Relaxed structures: Cmcm NbB(001) on Fm-3m Au(111)

6 cells of NbB(001) on 12 of Au(111), with [010] along [01-1]; the film is strained by +2.0% and +0.0% in the plane and −0.4% along its normal. The learned potential PET-MAD placed the film on the substrate, for up to three pairs of terminations. DFT then relaxed up to 6 Å on each side of the interface, with the rest of the substrate held and the rest of the film rigid, and the same atoms of each slab alone.

The interface (60 Au, 48 B and 48 Nb atoms), relaxed in r2SCAN+rVV10:
156
Lattice="-4.361 -7.5535 0 8.722 -5.0357 0 0 0 35.84" pbc="T T F"
Au 4.363 -10.913 6.507
Au 0.001 -8.396 6.507
Au 2.909 -8.396 6.507
Au 5.816 -8.396 6.507
Au -1.452 -5.878 6.507
Au 1.455 -5.878 6.507
Au 4.363 -5.878 6.507
Au 7.27 -5.878 6.507
Au 0.001 -3.36 6.507
Au 2.909 -3.36 6.507
Au 5.816 -3.36 6.507
Au 1.455 -0.842 6.507
Au 2.907 -10.075 8.935
Au -1.453 -7.558 8.935
Au 1.454 -7.558 8.935
Au 4.361 -7.558 8.935
Au -2.907 -5.04 8.935
Au 0 -5.04 8.935
Au 2.907 -5.04 8.935
Au 5.815 -5.04 8.935
Au -1.454 -2.522 8.935
Au 1.454 -2.522 8.935
Au 4.361 -2.522 8.935
Au 0 -0.004 8.935
Au 1.454 -9.232 11.306
Au 4.361 -9.232 11.306
Au -2.907 -6.714 11.306
Au 0 -6.714 11.306
Au 2.907 -6.714 11.306
Au 5.815 -6.714 11.306
Au -1.454 -4.196 11.306
Au 1.454 -4.196 11.306
Au 4.361 -4.196 11.306
Au 7.268 -4.196 11.306
Au 0 -1.679 11.306
Au 2.907 -1.679 11.306
Au 1.411 -10.853 13.612
Au 5.761 -8.462 13.611
Au 0.001 -8.42 13.582
Au 1.475 -5.747 13.616
Au 4.293 -10.969 13.742
Au -2.912 -8.364 13.697
Au 2.951 -8.374 13.71
Au 4.375 -5.912 13.676
Au 7.337 -5.948 13.659
Au -0.094 -3.41 13.68
Au -1.385 -5.943 13.752
Au 2.926 -3.321 13.822
Au 1.368 -7.37 15.805
Au 5.991 -4.945 15.816
Au -2.873 -5.175 15.98
Au 1.159 -2.529 15.982
Au 2.765 -9.976 16.067
Au -1.247 -8.152 16.07
Au 6.583 -7.581 16.073
Au 2.997 -5.084 16.071
Au -4.255 -7.511 16.376
Au -0.094 -4.941 16.368
Au 3.923 -7.608 16.989
Au 4.464 -2.884 16.983
Nb -1.558 -6.622 18.321
Nb -0.675 -2.075 18.331
B 2.067 -10.635 18.441
Nb 4.369 -10.082 18.372
B -0.926 -8.92 18.415
Nb 1.453 -8.294 18.369
B 5.737 -7.725 18.417
B 2.754 -5.998 18.433
Nb 5.087 -5.35 18.371
Nb 2.077 -3.726 18.36
B -3.82 -7.359 18.531
B -0.193 -4.419 18.519
B 2.548 -9.753 19.924
B -0.375 -8.067 19.891
Nb 3.827 -7.561 19.901
B 6.197 -6.822 19.892
Nb 0.91 -5.907 19.913
B 3.273 -5.136 19.918
Nb 7.422 -4.63 19.919
Nb -2.023 -4.217 19.922
Nb 4.532 -2.934 19.901
Nb 1.634 -1.293 19.926
B -3.292 -6.441 19.966
B 0.342 -3.505 19.96
B 2.008 -10.667 21.503
Nb 4.346 -9.986 21.495
B -0.887 -9 21.502
Nb 1.446 -8.306 21.491
B 5.645 -7.735 21.502
B -3.807 -7.327 21.52
Nb -1.468 -6.638 21.49
B 2.751 -6.063 21.5
Nb 5.077 -5.368 21.492
B -0.169 -4.393 21.517
Nb 2.174 -3.698 21.493
Nb -0.741 -2.023 21.491
B 2.522 -9.796 23.076
B -0.384 -8.12 23.072
Nb 3.815 -7.557 23.074
B 6.156 -6.86 23.072
B -3.294 -6.443 23.081
Nb 0.909 -5.881 23.076
B 3.25 -5.181 23.075
Nb 7.447 -4.621 23.077
Nb -2.001 -4.201 23.076
B 0.341 -3.507 23.079
Nb 4.541 -2.942 23.074
Nb 1.635 -1.266 23.076
B 2.017 -10.67 24.641
Nb 4.36 -9.974 24.642
B -0.891 -8.991 24.641
Nb 1.453 -8.296 24.642
B 5.651 -7.732 24.641
B -3.798 -7.313 24.641
Nb -1.454 -6.617 24.642
B 2.744 -6.054 24.641
Nb 5.087 -5.358 24.642
B -0.164 -4.375 24.641
Nb 2.18 -3.68 24.642
Nb -0.728 -2.001 24.642
B 2.524 -9.795 26.208
B -0.383 -8.117 26.208
Nb 3.818 -7.553 26.228
B 6.158 -6.858 26.208
B -3.291 -6.438 26.208
Nb 0.91 -5.874 26.228
B 3.251 -5.179 26.208
Nb 7.452 -4.615 26.228
Nb -1.997 -4.196 26.228
B 0.343 -3.501 26.208
Nb 4.545 -2.937 26.228
Nb 1.637 -1.258 26.228
B 2.004 -10.695 27.769
Nb 4.367 -9.962 27.842
B -0.904 -9.017 27.769
Nb 1.46 -8.283 27.842
B 5.638 -7.758 27.769
B -3.811 -7.338 27.769
Nb -1.448 -6.605 27.842
B 2.731 -6.079 27.769
Nb 5.094 -5.346 27.842
B -0.177 -4.401 27.769
Nb 2.186 -3.667 27.842
Nb -0.721 -1.989 27.842
B 2.477 -9.875 29.261
B -0.43 -8.196 29.261
Nb 3.858 -7.483 29.334
B 6.112 -6.937 29.261
B -3.337 -6.517 29.261
Nb 0.951 -5.805 29.334
B 3.204 -5.258 29.261
Nb 7.493 -4.546 29.334
Nb -1.956 -4.126 29.334
B 0.297 -3.58 29.261
Nb 4.585 -2.867 29.334
Nb 1.678 -1.189 29.334

The strained slab of Cmcm NbB(001) alone (48 B and 48 Nb atoms), relaxed in r2SCAN+rVV10:
96
Lattice="-4.361 -7.5535 0 8.722 -5.0357 0 0 0 24" pbc="T T F"
B 2.057 -10.609 6.62
Nb 4.316 -10.054 6.564
B -0.85 -8.93 6.62
Nb 1.408 -8.376 6.564
B 5.691 -7.671 6.62
B -3.758 -7.252 6.62
Nb -1.499 -6.697 6.564
B 2.784 -5.993 6.62
Nb 5.043 -5.438 6.564
B -0.123 -4.314 6.62
Nb 2.135 -3.76 6.564
Nb -0.772 -2.081 6.564
Nb 3.804 -7.583 8.024
Nb 0.897 -5.904 8.024
Nb 7.438 -4.645 8.024
Nb -2.011 -4.226 8.024
Nb 4.531 -2.967 8.024
Nb 1.624 -1.288 8.024
B 2.536 -9.779 8.108
B -0.371 -8.101 8.108
B 6.17 -6.842 8.108
B -3.279 -6.422 8.108
B 3.263 -5.163 8.108
B 0.355 -3.485 8.108
Nb 4.344 -10.004 9.64
Nb 1.437 -8.326 9.64
Nb -1.47 -6.647 9.64
Nb 5.071 -5.388 9.64
Nb 2.164 -3.71 9.64
Nb -0.743 -2.031 9.64
B 2.011 -10.689 9.656
B -0.897 -9.011 9.656
B 5.645 -7.752 9.656
B -3.804 -7.332 9.656
B 2.737 -6.073 9.656
B -0.17 -4.395 9.656
B 2.518 -9.811 11.226
B -0.389 -8.132 11.226
Nb 3.814 -7.565 11.215
B 6.152 -6.873 11.226
B -3.297 -6.454 11.226
Nb 0.907 -5.887 11.215
B 3.245 -5.195 11.226
Nb 7.448 -4.628 11.215
Nb -2.001 -4.208 11.215
B 0.338 -3.516 11.226
Nb 4.541 -2.949 11.215
Nb 1.633 -1.271 11.215
B 2.014 -10.68 12.786
Nb 4.357 -9.985 12.786
B -0.894 -9.002 12.786
Nb 1.45 -8.306 12.786
B 5.648 -7.743 12.786
B -3.801 -7.323 12.786
Nb -1.457 -6.628 12.786
B 2.741 -6.064 12.786
Nb 5.084 -5.369 12.786
B -0.167 -4.386 12.786
Nb 2.177 -3.69 12.786
Nb -0.731 -2.012 12.786
B 2.521 -9.806 14.353
B -0.386 -8.128 14.353
Nb 3.815 -7.564 14.373
B 6.155 -6.869 14.353
B -3.294 -6.449 14.353
Nb 0.907 -5.885 14.373
B 3.248 -5.19 14.353
Nb 7.449 -4.626 14.373
Nb -2 -4.207 14.373
B 0.341 -3.511 14.353
Nb 4.542 -2.948 14.373
Nb 1.634 -1.269 14.373
B 2.001 -10.706 15.913
B -0.907 -9.028 15.913
B 5.635 -7.769 15.913
B -3.814 -7.349 15.913
B 2.728 -6.09 15.913
B -0.18 -4.411 15.913
Nb 4.364 -9.972 15.987
Nb 1.457 -8.294 15.987
Nb -1.451 -6.615 15.987
Nb 5.091 -5.356 15.987
Nb 2.183 -3.678 15.987
Nb -0.724 -1.999 15.987
B 2.474 -9.885 17.406
B -0.433 -8.207 17.406
B 6.109 -6.948 17.406
B -3.34 -6.528 17.406
B 3.201 -5.269 17.406
B 0.294 -3.591 17.406
Nb 3.856 -7.494 17.478
Nb 0.948 -5.816 17.478
Nb 7.49 -4.557 17.478
Nb -1.959 -4.137 17.478
Nb 4.582 -2.878 17.478
Nb 1.675 -1.2 17.478
